Relaxed crystal structures

N2S3Cl2 (P21), relaxed in r2SCAN+D4:
{"group": "P2_1", "cell": {"a": 5.435, "b": 8.665, "c": 6.499, "beta": 103.28}, "sites": [["N", "2a", 0.2382, 0, 0.4766], ["N", "2a", 0.2561, 0.2899, 0.4547], ["S", "2a", 0.117, 0.2602, 0.2108], ["S", "2a", 0.1505, 0.0129, 0.2299], ["S", "2a", 0.3162, 0.1557, 0.6158], ["Cl", "2a", 0.1005, 0.6337, 0.2115], ["Cl", "2a", 0.492, 0.976, 0.0969]]}

CN2S2Cl2 (P2/c), relaxed in r2SCAN+D4:
{"group": "P2/c", "cell": {"a": 4.1, "b": 10.15, "c": 8.558, "beta": 130.71}, "sites": [["S", "4g", 0.0508, 0.1506, 0.3841], ["N", "4g", 0.0389, 0.307, 0.3973], ["C", "2e", 0, 0.3711, 0.25], ["Cl", "2e", 0, 0.5383, 0.25], ["Cl", "2e", 0, 0.8786, 0.25]]}

NH3S2Cl2 (P1), relaxed in r2SCAN+D4:
{"group": "P1", "cell": {"a": 5.171, "b": 6.15, "c": 6.189, "alpha": 50.67, "beta": 102.91, "gamma": 83.44}, "sites": [["S", "1a", 0, 0, 0], ["S", "1a", 0.338, -0.0821, -0.0606], ["Cl", "1a", 0.7621, -0.237, 0.6564], ["Cl", "1a", 0.5314, 0.4547, 0.2623], ["N", "1a", 0.1025, 1.0662, 0.2497], ["H", "1a", 0.0351, 1.2955, 0.1122], ["H", "1a", -0.0039, 0.9704, 0.3975], ["H", "1a", 0.32, 0.9699, 0.3739]]}

N2H2S3Cl4 (C2), relaxed in r2SCAN+D4:
{"group": "C2", "cell": {"a": 17.129, "b": 8.815, "c": 3.91, "beta": 124.23}, "sites": [["S", "2a", 0, 0, 0], ["S", "4c", 0.2627, 1.0077, 0.213], ["N", "4c", 0.0796, 0.0835, 0.0102], ["H", "4c", 0.0794, 0.1993, 0.0224], ["Cl", "4c", 0.3963, 0.9363, 1.4232], ["Cl", "4c", 0.2882, 0.2182, 0.4633]]}

NH3S4Cl2 (P-1), relaxed in r2SCAN+D4:
{"group": "P-1", "cell": {"a": 7.726, "b": 7.119, "c": 8.24, "alpha": 67.11, "beta": 100.98, "gamma": 70.86}, "sites": [["S", "2i", 0.0433, 0.9494, 0.2331], ["N", "2i", 0.9485, 0.2413, 0.1751], ["Cl", "2i", 0.1885, 0.4869, 0.2514], ["Cl", "2i", 0.2637, 0.8232, 0.4806], ["H", "2i", 0.8847, 0.3399, 0.0244], ["H", "2i", 0.0566, 0.2907, 0.2163], ["H", "2i", 0.8456, 0.2813, 0.2333], ["S", "2i", 0.5073, 0.2804, -0.0453], ["S", "2i", 0.4689, 0.0825, 0.1952], ["S", "2i", 0.6452, 0.7569, 0.2549]]}

S2O3Cl3 (P-1), relaxed in r2SCAN+D4:
{"group": "P-1", "cell": {"a": 5.819, "b": 6.617, "c": 9.065, "alpha": 88.9, "beta": 70.94, "gamma": 89.43}, "sites": [["S", "2i", 0.8529, 0.0691, 0.0928], ["S", "2i", 0.2344, 0.7546, 0.245], ["O", "2i", -0.0543, 0.0809, 0.224], ["O", "2i", 0.8214, 0.2687, 1.028], ["O", "2i", 0.6485, -0.066, 0.1167], ["Cl", "2i", 0.2625, 0.8383, 0.4529], ["Cl", "2i", 0.4507, 0.5107, 0.1922], ["Cl", "2i", 0.9083, 0.6191, 0.323]]}

SOCl2 (C2), relaxed in r2SCAN+D4:
{"group": "C2", "cell": {"a": 8.395, "b": 8.195, "c": 11.187, "beta": 96.36}, "sites": [["S", "2a", 0, 0, 0], ["S", "4c", 0.8175, 0.4316, 0.1385], ["S", "2b", 0, 0.7777, 0.5], ["O", "4c", 0.8672, 0.0966, 0.0361], ["O", "4c", 0.0659, 0.8893, 0.1028], ["Cl", "4c", 0.7718, 0.6385, 0.2255], ["Cl", "4c", 0.0695, 0.4689, 0.1538], ["Cl", "4c", 0.8182, 0.2681, 0.2735], ["Cl", "4c", 0.1814, 0.9289, 0.5599]]}

S5O8Cl6 (C2), relaxed in r2SCAN+D4:
{"group": "C2", "cell": {"a": 8.772, "b": 8.371, "c": 11.406, "beta": 111.55}, "sites": [["S", "2a", 0, 0, 0], ["S", "4c", 0.7718, 0.9403, 0.1386], ["S", "4c", 0.2465, 0.9012, 0.4164], ["O", "4c", 0.1505, 0.0933, 0.0464], ["O", "4c", 0.9913, 0.8907, 0.1043], ["O", "4c", 0.3754, 0.9489, 0.374], ["O", "4c", 0.2586, 0.7444, 0.4713], ["Cl", "4c", 0.8751, 0.1439, 0.2258], ["Cl", "4c", 0.5451, 0.9788, 0.1628], ["Cl", "4c", 0.8559, 0.778, 0.2772]]}

SOCl2 (C2), relaxed in PBE+D3:
{"group": "C2", "cell": {"a": 8.279, "b": 8.207, "c": 11.447, "beta": 96.35}, "sites": [["S", "2a", 0, 0, 0], ["S", "4c", 0.8138, 0.435, 0.1432], ["S", "2b", 0, 0.7852, 0.5], ["O", "4c", 0.8573, 0.0986, 0.0236], ["O", "4c", 0.0529, 0.8904, 0.1053], ["Cl", "4c", 0.7668, 0.6358, 0.2376], ["Cl", "4c", 0.0675, 0.4738, 0.1506], ["Cl", "4c", 0.8227, 0.2618, 0.2732], ["Cl", "4c", 0.1869, 0.9366, 0.5562]]}

(S2Cl3)2(SO4) (C2), relaxed in PBE+D3:
{"group": "C2", "cell": {"a": 8.987, "b": 7.578, "c": 11.31, "beta": 116.49}, "sites": [["S", "2a", 0, 0, 0], ["S", "4c", 0.7026, 0.8961, 0.1775], ["S", "4c", 0.7398, 0.6705, 0.2919], ["O", "4c", 0.1535, 0.1232, 0.0672], ["O", "4c", 0.9763, 0.8984, 0.0999], ["Cl", "4c", 0.844, 0.0859, 0.3088], ["Cl", "4c", 0.4689, 0.9815, 0.1434], ["Cl", "4c", 0.7934, 0.7682, 0.4774]]}

(S2Cl3)2(SO4) (C2), relaxed in r2SCAN+D4:
{"group": "C2", "cell": {"a": 8.91, "b": 7.552, "c": 11.091, "beta": 116.46}, "sites": [["S", "2a", 0, 0, 0], ["S", "4c", 0.706, 0.8996, 0.1773], ["S", "4c", 0.7429, 0.6747, 0.2934], ["O", "4c", 0.1532, 0.1217, 0.0648], ["O", "4c", 0.9814, 0.8979, 0.1031], ["Cl", "4c", 0.8503, 0.0879, 0.3076], ["Cl", "4c", 0.4744, 0.985, 0.1471], ["Cl", "4c", 0.7938, 0.7758, 0.4802]]}

N2S4O4 (P1), relaxed in PBE+D3:
{"group": "P1", "cell": {"a": 5.717, "b": 5.776, "c": 5.742, "alpha": 72.16, "beta": 72.65, "gamma": 85.28}, "sites": [["S", "1a", 0, 0.152, 0.848], ["S", "1a", 0.1885, 0.7427, 0.1441], ["S", "1a", 0.3179, 0.1011, 0.1398], ["S", "1a", 0.6976, 0.7665, 0.5462], ["N", "1a", 0.1518, 0.2693, 0.9721], ["N", "1a", 0.0596, 0.8649, -0.0763], ["O", "1a", 0.9898, 0.6353, 0.4126], ["O", "1a", 0.7632, 1.0173, 0.5033], ["O", "1a", 0.5513, 0.7307, 0.3913], ["O", "1a", 0.6475, 0.6043, 0.804]]}

(S2Cl3)2(SO4) (C2), relaxed in PBE+D3:
{"group": "C2", "cell": {"a": 12.082, "b": 5.997, "c": 9.617, "beta": 101.77}, "sites": [["S", "2a", 0, 0, 0], ["S", "4c", 0.0875, 0.5626, 0.818], ["S", "4c", 0.0883, 0.8671, 0.7151], ["Cl", "4c", 0.0564, 0.3952, 0.2897], ["Cl", "4c", 0.1833, 0.8169, 0.5609], ["Cl", "4c", 0.2115, 0.3849, 0.7517], ["O", "4c", 0.0288, 0.8412, 0.131], ["O", "4c", 0.1018, 0.1279, 0.9953]]}

(S2Cl3)2(SO4) (C2), relaxed in r2SCAN+D4:
{"group": "C2", "cell": {"a": 12.096, "b": 5.949, "c": 9.439, "beta": 102.16}, "sites": [["S", "2a", 0, 0, 0], ["S", "4c", 0.0907, 0.561, 0.8205], ["S", "4c", 0.0912, 0.8641, 0.7129], ["Cl", "4c", 0.0514, 0.3935, 0.2888], ["Cl", "4c", 0.1866, 0.8118, 0.5593], ["Cl", "4c", 0.2143, 0.3828, 0.757], ["O", "4c", 0.0281, 0.8426, 0.1319], ["O", "4c", 0.1005, 0.1293, 0.9955]]}
